Relaxed surfaces of CuPt4 (P-3m1)

Miller indices refer to the conventional cell with roughly a = 2.7 Å, c = 11.2 Å. A slab's termination, or an adsorbate's site, needn't be the most stable one. Unless it was free, the lattice is the bulk crystal's, which may come from another functional.

A (0001) slab (1 Cu and 4 Pt atoms), relaxed in r2SCAN with the first atom held:
5
Lattice="2.7304 0 0 -1.3652 2.3646 0 0 0 23.1967" pbc="T T F"
Pt 0 1.576 11.301
Pt 1.365 0.788 7.108
Cu 0 0 9.207
Pt 1.365 0.788 13.674
Pt 0 1.576 16.051

A (0001) slab with H2O added as an adsorbate (7 Cu, 2 H, 1 O and 28 Pt atoms), relaxed in r2SCAN with the first 21 atoms held:
38
Lattice="-1.3652 7.0938 0 -6.826 2.3646 0 0 0 23.1967" pbc="T T F"
Pt -1.365 0.788 5.858
Pt -5.461 3.153 5.858
Pt -2.73 3.153 5.858
Pt -6.826 5.517 5.858
Pt -4.096 5.517 5.858
Pt -1.365 5.517 5.858
Pt -5.461 7.882 5.858
Cu 0 0 7.957
Cu -4.096 2.365 7.957
Cu -1.365 2.365 7.957
Cu -5.461 4.729 7.957
Cu -2.73 4.729 7.957
Cu -6.826 7.094 7.957
Cu -4.096 7.094 7.957
Pt -2.73 1.576 10.051
Pt -6.826 3.941 10.051
Pt -4.096 3.941 10.051
Pt -1.365 3.941 10.051
Pt -5.461 6.306 10.051
Pt -2.73 6.306 10.051
Pt -6.826 8.67 10.051
Pt -1.337 0.799 12.45
Pt -5.425 3.169 12.388
Pt -2.686 3.169 12.405
Pt -6.785 5.532 12.401
Pt -4.058 5.531 12.423
Pt -1.327 5.535 12.399
Pt -5.424 7.904 12.419
Pt -6.678 2.433 14.768
Pt -3.98 2.439 14.758
Pt -1.233 2.448 14.775
Pt -5.337 4.779 14.764
Pt -2.591 4.786 14.764
Pt -6.712 7.149 14.753
Pt -3.944 7.168 14.799
O -4.186 7.08 17.114
H -4.585 6.198 17.169
H -4.932 7.693 17.195

A (0001) slab with H2O added as an adsorbate (7 Cu, 2 H, 1 O and 28 Pt atoms), relaxed in r2SCAN with the first 14 atoms held:
38
Lattice="-1.3652 7.0938 0 -6.826 2.3646 0 0 0 23.1967" pbc="T T F"
Pt -2.73 1.576 5.895
Pt -6.826 3.941 5.895
Pt -4.096 3.941 5.895
Pt -1.365 3.941 5.895
Pt -5.461 6.306 5.895
Pt -2.73 6.306 5.895
Pt -6.826 8.67 5.895
Pt -1.365 0.788 8.273
Pt -5.461 3.153 8.273
Pt -2.73 3.153 8.273
Pt -6.826 5.517 8.273
Pt -4.096 5.517 8.273
Pt -1.365 5.517 8.273
Pt -5.461 7.882 8.273
Pt -2.735 1.579 10.647
Pt -6.828 3.942 10.633
Pt -4.095 3.944 10.632
Pt -1.365 3.942 10.639
Pt -5.459 6.301 10.647
Pt -2.726 6.31 10.644
Pt -6.824 8.669 10.636
Cu -6.807 2.381 12.735
Cu -4.114 2.382 12.735
Cu -1.362 2.367 12.727
Cu -5.461 4.706 12.735
Cu -2.736 4.731 12.726
Cu -6.826 7.098 12.727
Cu -4.092 7.094 12.728
Pt -1.372 0.795 14.819
Pt -5.462 3.164 14.844
Pt -2.724 3.162 14.819
Pt -6.83 5.53 14.818
Pt -4.093 5.531 14.819
Pt -1.368 5.516 14.818
Pt -5.456 7.882 14.817
H -6.194 2.334 17.449
H -4.669 2.376 17.439
O -5.448 2.946 17.432

A (0001) slab (7 Cu and 28 Pt atoms), relaxed in r2SCAN with the first 21 atoms held:
35
Lattice="-1.3652 7.0938 0 -6.826 2.3646 0 0 0 23.1967" pbc="T T F"
Pt -1.365 0.788 5.858
Pt -5.461 3.153 5.858
Pt -2.73 3.153 5.858
Pt -6.826 5.517 5.858
Pt -4.096 5.517 5.858
Pt -1.365 5.517 5.858
Pt -5.461 7.882 5.858
Cu 0 0 7.957
Cu -4.096 2.365 7.957
Cu -1.365 2.365 7.957
Cu -5.461 4.729 7.957
Cu -2.73 4.729 7.957
Cu -6.826 7.094 7.957
Cu -4.096 7.094 7.957
Pt -2.73 1.576 10.051
Pt -6.826 3.941 10.051
Pt -4.096 3.941 10.051
Pt -1.365 3.941 10.051
Pt -5.461 6.306 10.051
Pt -2.73 6.306 10.051
Pt -6.826 8.67 10.051
Pt -1.362 0.79 12.41
Pt -5.457 3.154 12.409
Pt -2.727 3.154 12.409
Pt -6.822 5.519 12.409
Pt -4.092 5.519 12.409
Pt -1.361 5.519 12.409
Pt -5.457 7.883 12.409
Pt -6.818 2.369 14.762
Pt -4.088 2.368 14.763
Pt -1.357 2.369 14.763
Pt -5.451 4.733 14.763
Pt -2.721 4.733 14.763
Pt -6.817 7.097 14.763
Pt -4.087 7.098 14.764

A (0001) slab with NH3 added as an adsorbate (7 Cu, 3 H, 1 N and 28 Pt atoms), relaxed in r2SCAN with the first 21 atoms held:
39
Lattice="-1.3652 7.0938 0 -6.826 2.3646 0 0 0 23.1967" pbc="T T F"
Pt -1.365 0.788 5.858
Pt -5.461 3.153 5.858
Pt -2.73 3.153 5.858
Pt -6.826 5.517 5.858
Pt -4.096 5.517 5.858
Pt -1.365 5.517 5.858
Pt -5.461 7.882 5.858
Cu 0 0 7.957
Cu -4.096 2.365 7.957
Cu -1.365 2.365 7.957
Cu -5.461 4.729 7.957
Cu -2.73 4.729 7.957
Cu -6.826 7.094 7.957
Cu -4.096 7.094 7.957
Pt -2.73 1.576 10.051
Pt -6.826 3.941 10.051
Pt -4.096 3.941 10.051
Pt -1.365 3.941 10.051
Pt -5.461 6.306 10.051
Pt -2.73 6.306 10.051
Pt -6.826 8.67 10.051
Pt -1.367 0.788 12.398
Pt -5.462 3.151 12.444
Pt -2.734 3.152 12.442
Pt -6.828 5.517 12.377
Pt -4.099 5.517 12.398
Pt -1.368 5.517 12.398
Pt -5.463 7.883 12.444
Pt -4.102 2.363 14.836
Pt -1.349 2.367 14.756
Pt -5.482 4.746 14.757
Pt -2.732 4.75 14.766
Pt -6.841 7.07 14.757
Pt -4.085 7.077 14.766
Pt -1.394 7.085 14.767
N -4.099 2.366 16.925
H -3.168 2.617 17.244
H -4.78 3.046 17.247
H -5.71 8.529 17.248
